Relaxed structures: amorphous Ge59Si41 oxide

A learned potential made each cell by melting and quenching, and DFT then relaxed it at 0 K.

A cell of the glass, with its volume free (Ge20O68Si14), relaxed in r2SCAN+rVV10:
102
Lattice="11.5878 0 0 0 11.5878 0 0 0 11.5878" pbc="T T T"
O 10.07 6.351 0.051
O 1.53 1.861 0.443
O 4.154 11.463 0.382
O 8.672 0.442 0.564
O 9.373 9.318 0.568
Si 9.849 10.893 0.552
O 4.733 5.604 0.742
Si 7.232 1.155 0.896
O 2.186 6.527 0.978
O 6.897 7.447 1.021
O 4.493 2.414 1.074
Ge 5.439 10.56 1.165
O 7.276 2.659 1.529
Ge 4.364 4.045 1.48
O 10.828 11.015 1.845
O 6.491 0.136 1.949
O 2.486 4.082 2.012
Ge 1.691 2.407 2.066
O 4.887 9.352 2.305
O 9.641 3.686 2.382
O 7.606 5.449 2.411
Si 2.031 5.677 2.35
Si 6.985 6.925 2.519
O 11.538 8.539 2.604
Ge 7.911 3.777 2.71
O 2.907 1.53 2.936
O 0.542 5.782 2.909
Si 0.054 10.136 2.929
O 1.621 10.565 2.915
O 5.016 4.244 3.104
O 0.468 2.514 3.272
O 5.575 6.831 3.325
O 7.811 8.054 3.333
O 9.509 1.153 3.541
O 3.108 6.022 3.504
Ge 10.368 2.683 3.598
Ge 11.538 7.212 3.735
Ge 2.573 0.103 3.863
Si 4.649 5.64 3.881
Ge 4.669 9.513 4.045
O 10.006 6.736 4.337
O 4.167 11.164 4.327
O 7.517 3.365 4.386
O 10.966 10.396 4.393
O 8.166 10.456 4.404
O 3.325 8.557 4.569
Si 7.621 8.962 4.665
Ge 9.573 11.421 4.675
O 6.042 9.117 5.03
O 0.958 7.573 5.088
O 1.594 0.398 5.249
O 10.16 3.417 5.166
O 4.841 5.489 5.471
Si 2.31 8.119 5.746
Ge 8.536 3.85 5.765
Si 9.296 6.853 5.8
O 8.301 5.586 5.912
O 8.429 8.225 5.867
O 9.554 0.541 6.257
O 2.442 2.518 6.501
Si 1.814 1.042 6.708
O 3.013 6.989 6.655
O 1.879 9.313 6.75
O 1.176 5.062 6.86
Si 4.221 5.941 6.893
O 10.425 6.86 6.967
O 7.973 3.188 7.316
O 0.344 1.119 7.361
O 10.385 4.075 7.526
O 2.832 0.16 7.625
Si 10.439 0.563 7.61
Ge 2.2 3.838 7.603
O 3.738 4.65 7.747
Ge 11.305 5.539 7.685
O 5.242 6.78 7.85
Ge 2.566 10.112 8.144
O 10.551 10.621 8.13
Ge 9.278 3.201 8.545
O 4.079 9.354 8.608
O 9.725 1.523 8.714
O 1.411 3.171 9.016
Ge 4.45 7.725 9.096
O 11.566 5.879 9.359
O 1.481 10.086 9.505
Ge 11.327 10.08 9.591
O 3.05 6.912 9.843
O 10.847 8.44 9.895
O 9.344 4.045 10.09
O 3.477 1.868 10.293
O 8.033 7.947 10.3
O 5.448 7.604 10.492
Ge 1.956 2.997 10.682
Ge 10.774 5.003 10.679
O 10.781 11.163 10.84
O 3.134 4.281 11.011
Ge 9.629 7.953 11.04
O 6.206 1.281 11.177
Si 6.734 8.23 11.232
Ge 3.293 5.995 11.299
Si 4.545 1.369 11.382
O 0.434 4.046 11.406
O 6.409 9.792 11.511

A cell of the glass, with its volume free (Ge20O68Si14), relaxed in r2SCAN+rVV10:
102
Lattice="11.8457 0 0 0 11.8457 0 0 0 11.8457" pbc="T T T"
O 11.457 7.03 0.045
O 6.144 6.719 0.241
O 9.534 3.732 0.401
O 8.901 7.422 0.369
O 2.144 7.014 0.618
O 2.772 3.924 1.131
Si 10.303 7.217 1.173
Ge 6.098 7.766 1.66
O 4.456 8.328 1.73
O 7.002 9.238 1.885
O 3.454 1.342 2.013
Ge 9.484 4.325 2.046
O 6.228 0.064 2.078
O 10.213 5.913 2.13
Ge 2.985 7.47 2.057
O 10.569 8.532 2.061
O 0.904 2.437 2.549
Ge 2.589 2.795 2.456
O 7.83 4.404 2.593
O 1.923 8.725 2.664
Ge 4.668 0.429 2.841
O 3.437 6.105 3.027
O 6.689 6.816 2.964
Ge 7.093 10.635 2.952
O 8.847 10.658 3.092
O 10.355 3.331 3.173
O 4.077 10.669 3.217
Ge 9.802 9.234 3.458
Si 11.557 2.361 3.643
Si 7.025 5.383 3.615
O 10.976 0.84 3.694
Ge 2.59 9.926 3.745
O 3.178 3.619 3.858
O 5.593 4.706 3.943
O 1.531 11.29 3.975
Si 4.004 5.008 4.076
O 5.095 1.383 4.251
O 8.97 8.004 4.352
O 11.114 9.801 4.444
Ge 11.74 11.409 4.586
O 6.593 10.863 4.67
O 7.957 5.676 4.92
O 0.32 2.74 5.111
O 2.958 8.877 5.103
Ge 6.165 0.587 5.389
O 10.57 6.114 5.447
Si 9.061 6.764 5.398
O 3.718 5.494 5.586
O 7.633 1.483 5.724
O 2.317 0.833 6.206
O 11.595 0.045 6.287
O 1.255 5.671 6.44
Ge 1.298 2.234 6.483
O 2.556 3.402 6.739
Si 2.699 5.005 6.735
Si 2.733 9.235 6.66
Si 11.526 5.843 6.752
O 5.271 0.762 6.89
O 8.739 7.318 6.915
O 1.174 9.606 6.875
O 3.744 10.444 7.013
Si 8.1 2.183 7.105
O 9.704 2.219 7.149
Ge 3.631 0.307 7.243
O 10.198 9.731 7.238
O 7.515 3.696 7.489
O 10.962 4.539 7.509
Ge 11.704 10.582 7.461
O 3.12 7.933 7.571
O 11.435 7.157 7.696
O 0.323 2.235 7.94
Ge 9.989 8.118 7.861
Si 10.763 3.043 8.076
O 3.385 5.315 8.179
O 7.369 1.546 8.462
O 3.138 0.789 8.828
O 5.212 3.353 8.818
Si 6.811 3.053 8.859
Si 4.545 4.795 9.167
O 5.771 5.851 9.248
O 0.019 10.988 9.156
Ge 2.915 8.132 9.292
O 2.594 9.85 9.422
O 10.225 3.111 9.609
O 9.855 8.335 9.588
O 9.141 5.676 10.016
O 1.54 7.283 9.98
O 7.246 8.019 9.963
Si 2.69 1.286 10.283
O 1.86 2.731 10.337
O 7.437 3.513 10.286
O 4.324 8.018 10.304
Ge 1.26 10.512 10.319
Ge 5.81 7.145 10.412
Ge 8.766 7.319 10.481
Ge 9.094 4.022 10.581
O 3.922 4.793 10.669
O 1.84 0.13 11.052
O 3.977 1.844 11.17
Ge 3.143 3.421 11.371
Si 1.033 7.685 11.486
O 0.849 9.32 11.537

A cell of the glass, with its volume free (Ge20O68Si14), relaxed in r2SCAN+rVV10:
102
Lattice="11.9107 0 0 0 11.9107 0 0 0 11.9107" pbc="T T T"
Si 11.106 2.295 0.042
O 4.658 2.609 0.009
O 0.777 7.928 0.024
O 7.359 7.177 0.202
O 10.913 10.085 0.159
O 5.494 5.036 0.273
Ge 5.691 6.756 0.355
O 10.046 1.19 0.546
O 9.294 5.399 0.74
Ge 1.03 6.39 0.819
Si 5.342 3.641 1.041
O 7.602 0.237 1.13
O 11.063 3.481 1.134
Ge 2.147 10.665 1.298
O 3.115 9.238 1.372
O 6.806 3.063 1.451
Si 9.136 0.533 1.701
Si 10.469 4.864 1.724
O 2.517 6.471 1.729
O 3.123 0.119 1.796
Si 11.064 10.176 1.776
O 11.647 5.968 1.886
O 5.202 7.369 1.899
Ge 6.967 1.502 2.216
Ge 3.551 7.803 2.237
O 0.649 10.651 2.185
O 9.941 11.202 2.306
O 4.47 3.776 2.412
O 10.777 8.73 2.478
O 5.337 1.254 2.861
O 8.611 1.536 2.932
O 9.911 4.674 3.216
Ge 4.024 11.899 3.303
O 5.14 10.522 3.563
Ge 4.7 2.929 3.927
O 3.564 8.087 3.959
Ge 10.869 8.646 4.218
O 3.452 1.582 4.29
O 2.848 11 4.42
O 6.282 2.614 4.669
O 0.332 7.648 4.657
Ge 4.001 9.654 4.673
O 11.191 10.284 4.668
Si 9.798 4.476 4.799
O 9.312 7.979 4.766
O 0.607 0.751 4.892
O 4.107 4.192 4.993
O 10.459 3.065 5.226
O 8.214 4.557 5.186
Ge 2.042 1.543 5.46
Si 11.594 11.501 5.616
O 1.73 3.251 5.655
O 10.499 5.668 5.686
O 2.182 5.862 5.679
O 10.21 0.316 6.043
Ge 7.23 3.339 5.951
Si 2.833 4.42 5.954
Ge 1.419 7.375 5.985
O 2.468 8.779 6.118
Ge 9.576 7.066 6.244
O 4.799 9.721 6.265
Ge 9.972 1.968 6.495
O 8.245 2.151 6.75
O 0.477 10.891 6.899
O 2.583 0.917 7.002
O 10.504 8.317 7.097
O 6.286 4.121 7.165
Ge 3.591 9.208 7.434
O 3.374 4.299 7.488
O 8.528 6.449 7.522
O 0.908 7.355 7.663
O 11.064 2.204 7.859
Ge 1.688 11.611 7.919
Ge 4.943 4.085 8.241
O 4.209 7.873 8.315
Si 11.443 7.85 8.342
O 9.779 4.273 8.504
O 2.844 10.402 8.462
Si 9.312 5.786 8.806
Si 11.035 3.359 9.001
O 10.713 6.584 9.041
O 0.538 4.175 9.105
O 4.933 2.655 9.24
O 0.82 0.363 9.278
O 5.2 5.467 9.272
O 11.618 8.955 9.517
Ge 4.043 6.724 9.603
O 2.394 6.147 9.652
Si 1.666 4.769 10.124
O 8.448 5.843 10.158
O 3.203 1.057 10.443
O 2.797 3.66 10.376
Si 3.911 2.5 10.501
O 10.686 2.789 10.472
Ge 1.587 0.546 10.834
O 4.589 7.46 11.09
Ge 11.258 8.623 11.201
O 9.827 7.684 11.444
O 0.956 5.109 11.542
O 1.741 10.874 11.526
Si 8.743 6.513 11.616
O 0.696 1.651 11.858

A cell of the glass, with its volume free (Ge20O68Si14), relaxed in r2SCAN+rVV10:
102
Lattice="11.6946 0 0 0 11.6946 0 0 0 11.6946" pbc="T T T"
Si 0.179 2.002 0.103
O 5.411 7.596 0.178
O 10.482 8.512 0.211
O 3.575 9.792 0.202
O 2.448 4.112 0.339
Ge 3.093 2.553 0.741
O 2.827 6.57 0.676
Si 4.829 10.752 0.666
O 1.617 1.589 0.782
O 10.972 2.886 1.145
Ge 4.315 8.495 1.218
O 7.819 11.573 1.212
O 4.4 0.414 1.412
Ge 8.268 5.789 1.597
O 8.628 4.082 1.684
Ge 10.769 7.889 1.808
O 5.445 9.747 1.825
O 0.656 7.18 1.945
Si 2.203 6.833 2.16
O 3.91 2.711 2.281
Si 9.803 3.122 2.268
O 6.693 6.173 2.261
O 9.575 6.711 2.289
O 3.262 8.037 2.538
Ge 7.758 0.694 2.742
Si 4.647 1.331 2.733
O 9.136 1.736 2.75
O 6.232 1.518 3.017
O 10.727 9.089 3.071
O 2.357 5.68 3.298
O 10.374 3.846 3.589
Ge 6.276 6.521 3.94
O 3.816 0.743 3.972
O 7.989 11.238 4.001
O 5.934 8.214 4.172
O 4.907 5.582 4.474
Si 10.717 8.869 4.691
Ge 3.23 5.954 4.81
O 7.701 6.026 4.774
O 2.592 10.223 4.847
O 9.899 7.529 5.06
O 2.936 7.623 5.173
Si 3.684 11.376 5.166
Ge 10.497 3.919 5.313
O 0.51 8.697 5.293
O 10.033 10.18 5.34
O 0.449 4.466 5.383
O 5.145 10.716 5.369
Si 8.535 10.79 5.455
Si 2.065 8.897 5.627
Ge 5.93 9.193 5.622
Si 8.868 6.519 5.779
O 7.561 9.622 6.003
O 10.183 2.397 6.108
O 9.585 5.125 6.17
O 2.868 5.077 6.296
O 8.515 0.272 6.549
O 3.238 0.481 6.501
Ge 1.287 4.583 6.893
O 5.155 8.35 6.945
O 8.205 7.294 7.034
O 2.334 9.057 7.234
Ge 9.364 1.528 7.374
O 1.082 2.977 7.565
O 0.404 5.652 7.973
Ge 3.892 8.919 8.037
Ge 3.668 0.368 8.184
O 8.102 2.39 8.207
O 4.937 1.517 8.53
O 10.519 0.913 8.558
O 4.294 10.509 8.629
Ge 8.119 7.14 8.753
O 8.796 5.544 8.904
O 2.223 0.806 9.111
Ge 1.706 2.481 9.108
O 3.13 3.553 9.191
O 6.462 7.157 9.239
O 3.798 7.834 9.387
O 6.218 3.723 9.508
Si 0.336 6.07 9.541
O 11.609 7.615 9.624
O 9.053 8.312 9.645
Si 7.565 2.794 9.675
Ge 4.692 2.851 9.655
O 11.064 10.079 9.819
Ge 10.308 11.624 10.001
O 1.798 5.816 10.113
O 8.628 11.155 10.215
Ge 5.088 7.019 10.26
Si 10.529 8.621 10.274
O 0.537 2.75 10.377
O 8.819 3.385 10.538
Ge 9.294 5.043 10.488
O 11.014 5.26 10.547
O 4.372 5.433 10.593
O 7.019 1.641 10.66
O 5.829 10.952 11.101
Ge 7.362 0.056 11.237
O 4.317 2.188 11.234
Si 2.866 5.421 11.222
O 10.973 0.697 11.418
O 8.326 6.057 11.556

A cell of the glass, with its volume free (Ge20O66Si13), relaxed in r2SCAN+rVV10:
99
Lattice="11.3865 0 0 0 11.3865 0 0 0 11.3865" pbc="T T T"
Ge 2.325 2.594 -0.001
O 2.015 0.897 0.066
O 4.279 8.477 0.113
Ge 7.812 0.944 0.214
O 9.585 4.651 0.177
O 11.221 10.446 0.261
O 7.387 10.616 0.257
Ge 11.239 4.195 0.563
O 6.032 6.624 0.597
O 5.612 3.998 0.826
O 3.603 5.673 1.035
O 0.917 5.461 1.168
O 2.217 9.793 1.238
Si 5.182 5.469 1.337
Si 3.651 9.108 1.499
O 2.503 3.34 1.579
O 8.423 1.455 1.733
Si 2.344 4.958 1.78
Ge 0.586 10.097 1.822
O 10.871 3.097 1.881
O 4.644 10.207 2.215
Ge 9.278 2.768 2.507
O 11.293 8.621 2.491
O 8.211 4.138 2.62
O 3.395 7.949 2.641
O 0.425 0.178 2.785
O 5.615 5.535 2.885
O 2.441 5.274 3.337
O 9.352 10.646 3.385
O 5.745 2.798 3.468
Ge 6.677 4.285 3.451
O 6.856 9.649 3.465
Si 5.389 10.282 3.671
Ge 10.504 0.461 3.945
O 9.715 2.018 4.041
Ge 10.642 8.047 4.005
O 8.891 8.153 4.02
Si 8.301 9.688 4.156
O 5.568 0.365 4.324
O 11.336 6.469 4.282
Ge 3.135 8.459 4.307
O 1.771 9.582 4.333
Ge 1.567 5.89 4.682
O 4.553 9.361 4.742
Si 5.377 1.911 4.774
O 7.071 4.841 5.029
O 3.849 2.084 5.29
O 2.633 7.139 5.343
O 11.219 0.24 5.522
O 10.854 9.079 5.479
O 8.187 10.379 5.646
O 1.52 4.506 5.683
Ge 1.068 10.39 5.747
O 6.325 2.476 5.988
O 2.371 0.071 6.209
Si 6.979 3.934 6.354
Si 3.144 1.414 6.592
O 8.477 3.695 6.86
O 11.086 3.192 6.956
Si 1.194 3.769 7.076
O 5.927 9.724 7.097
O 8.604 8.25 7.219
Ge 10.362 8.664 7.203
O 1.046 9.37 7.244
Ge 7.646 9.713 7.169
O 2.248 2.557 7.314
O 6.106 4.889 7.349
O 11.022 7.031 7.278
O 4.315 0.822 7.582
Si 9.65 2.921 7.633
O 9.305 1.338 7.656
O 3.551 9.239 7.901
Ge 4.681 10.56 8.02
O 1.357 4.888 8.254
O 10.285 9.982 8.389
Si 2.066 9.105 8.512
Ge 0.585 6.4 8.612
O 7.862 10.626 8.743
Ge 9.731 0.23 8.946
Ge 6.284 5.282 9.025
O 9.692 3.601 9.106
O 1.757 7.608 9.063
O 0.011 0.767 9.339
O 7.89 5.897 9.444
O 5.068 6.437 9.598
O 6.181 3.683 9.695
O 1.969 10.179 9.689
O 5.199 10.801 9.681
Ge 9.38 5.118 9.883
O 10.774 6.204 9.864
O 6.601 8.421 10.119
Ge 6.748 10.139 10.11
O 9.027 1.039 10.376
Ge 0.916 11.281 10.53
O 3.868 2.782 10.577
O 0.87 3.384 10.738
Si 5.426 7.53 10.792
Si 5.435 2.996 10.95
O 6.241 1.642 11.275
